Relaxed surfaces of HfAs2O7 (C2)

Miller indices refer to the conventional cell with roughly a = 7.0 Å, b = 8.3 Å, c = 4.9 Å, beta = 103.0°. A slab's termination, or an adsorbate's site, needn't be the most stable one. Unless it was free, the lattice is the bulk crystal's, which may come from another functional.

A (100) slab (6 As, 3 Hf and 21 O atoms), relaxed in r2SCAN:
30
Lattice="4.924 0 0 0 8.35 0 0 0 26.8982" pbc="T T F"
O 2.301 0.089 7.086
As 2.456 7.759 8.518
O 1.582 6.348 8.929
O 3.985 7.336 9.126
O 1.972 0.648 9.782
Hf 0.101 6.075 10.238
O 1.018 4.321 10.95
As 1.673 0.378 11.44
O 3.403 5.538 11.365
O 0.853 7.252 11.587
O 0.641 1.571 11.96
As 2.308 4.461 11.995
O 3.055 0.26 12.363
O 3.07 3.06 12.433
Hf 4.149 1.644 13.449
O 1.687 5.206 13.449
O 0.32 0.26 14.535
O 0.304 3.06 14.465
O 2.734 1.571 14.938
As 1.067 4.461 14.903
O 2.522 7.252 15.311
As 1.702 0.378 15.458
O 4.896 5.538 15.533
O 2.356 4.321 15.948
Hf 3.274 6.075 16.66
O 1.402 0.648 17.116
O 4.314 7.336 17.772
O 1.792 6.348 17.969
As 0.919 7.759 18.381
O 1.073 0.089 19.812

A (201) slab (20 As, 10 Hf and 70 O atoms), relaxed in r2SCAN with the first 38 atoms held:
100
Lattice="8.35 0 0 0 13.3023 0 0 0 27.8251" pbc="T T F"
As 4.143 1.03 11.864
As 8.318 7.681 11.864
O 3.117 2.308 12.144
O 7.292 8.959 12.144
O 0.124 1.18 12.485
O 4.299 7.831 12.485
O 5.628 1.256 12.578
O 7.531 6.328 12.643
O 1.453 7.907 12.578
O 3.356 12.979 12.643
O 1.453 4.75 12.708
O 5.628 11.401 12.708
O 4.299 4.825 12.801
O 0.124 11.477 12.801
O 7.292 3.698 13.142
O 3.117 10.349 13.142
As 8.318 4.976 13.422
As 4.143 11.627 13.422
Hf 7.092 1.787 13.913
Hf 2.917 8.438 13.913
As 4.143 5.248 14.404
As 8.318 11.9 14.404
O 3.117 6.527 14.683
O 7.292 13.178 14.683
O 0.124 5.399 15.024
O 4.299 12.05 15.024
O 5.628 5.475 15.117
O 1.453 12.126 15.117
O 5.628 2.317 15.247
O 3.356 3.896 15.182
O 1.453 8.969 15.247
O 7.531 10.547 15.182
O 0.124 2.393 15.34
O 4.299 9.044 15.34
O 3.117 1.265 15.681
O 7.292 7.917 15.681
As 4.143 2.544 15.961
As 8.318 9.195 15.961
O 3.391 3.834 6.762
O 3.182 1.202 7.792
O 7.974 9.522 7.791
O 4.908 8.778 7.892
O 1.115 2.739 8.049
As 2.899 2.919 7.976
O 2.2 9.373 8.027
O 1.311 11.926 8.035
O 7.212 4.399 8.541
As 0.843 10.397 8.539
As 3.755 9.611 8.751
Hf 6.709 8.39 9.017
O 3.886 11.262 8.966
Hf 2.821 13.053 9.006
As 0.008 3.475 9.173
O 3.407 3.318 9.557
O 7.585 2.025 9.918
O 6.152 9.921 9.938
O 5.563 7.097 10.116
O 8.271 7.534 10.177
O 0.573 10.444 10.191
O 1.479 0.462 10.263
O 4.258 0.452 10.302
O 3.423 8.852 10.264
O 0.949 4.056 10.425
O 3.075 6.119 10.593
O 7.277 12.775 10.6
As 8.285 0.775 10.869
As 4.125 7.363 10.908
Hf 2.791 4.192 11.299
Hf 7.131 10.879 11.397
Hf 2.956 12.648 16.428
Hf 6.966 6.033 16.526
As 8.3 2.862 16.917
As 4.11 9.449 16.956
O 7.25 4.106 17.232
O 3.102 10.751 17.225
O 5.124 6.168 17.4
O 0.083 9.772 17.523
O 7.598 1.372 17.561
O 4.096 2.691 17.648
O 5.654 9.763 17.562
O 4.748 13.082 17.634
O 1.388 3.127 17.709
O 1.977 0.304 17.887
O 3.41 8.199 17.908
O 7.582 6.906 18.268
As 4.183 6.749 18.652
Hf 2.534 1.834 18.808
Hf 6.996 10.474 18.819
O 8.061 12.264 18.859
As 7.93 0.613 19.074
O 3.037 5.825 19.284
As 5.018 13.13 19.286
O 6.375 0.851 19.798
As 7.074 7.305 19.849
O 5.29 7.485 19.776
O 5.486 11.6 19.79
O 0.733 1.447 19.933
O 3.799 0.702 20.034
O 7.356 9.023 20.033
O 7.566 6.391 21.063

A (11-1) slab (6 As, 3 Hf and 21 O atoms), relaxed in r2SCAN with the first 11 atoms held:
30
Lattice="5.4583 0 0 -1.6273 6.6153 0 0 0 27.6501" pbc="T T F"
O 1.165 3.924 11.686
O 4.514 0.972 12.34
As -0.059 4.83 12.353
O 0.379 6.381 12.772
O -0.422 4.012 13.854
Hf 3.457 0.51 14.059
O 2.793 2.479 14.053
O 2.565 5.215 14.176
As 3.47 3.891 14.619
O 4.96 1.124 15.311
O 2.094 0.225 15.591
O -0.422 1.988 7.083
As -0.152 2.837 8.419
O 1.297 3.662 8.645
O 4.149 3.986 8.896
O -0.037 1.718 9.869
Hf 2.574 4.16 10.073
O 2.061 6.182 10.09
O 2.82 2.167 10.613
As 4.068 1.074 10.692
O 3.931 4.798 11.621
As 0.795 0.942 16.301
O 3.763 3.787 16.313
O 1.181 2.463 17.044
O -1.211 6.554 17.659
Hf 2.799 3.169 17.852
O 3.622 1.392 18.343
O 2.351 4.997 18.589
As 4.578 0.012 18.885
O 5.162 0.232 20.362
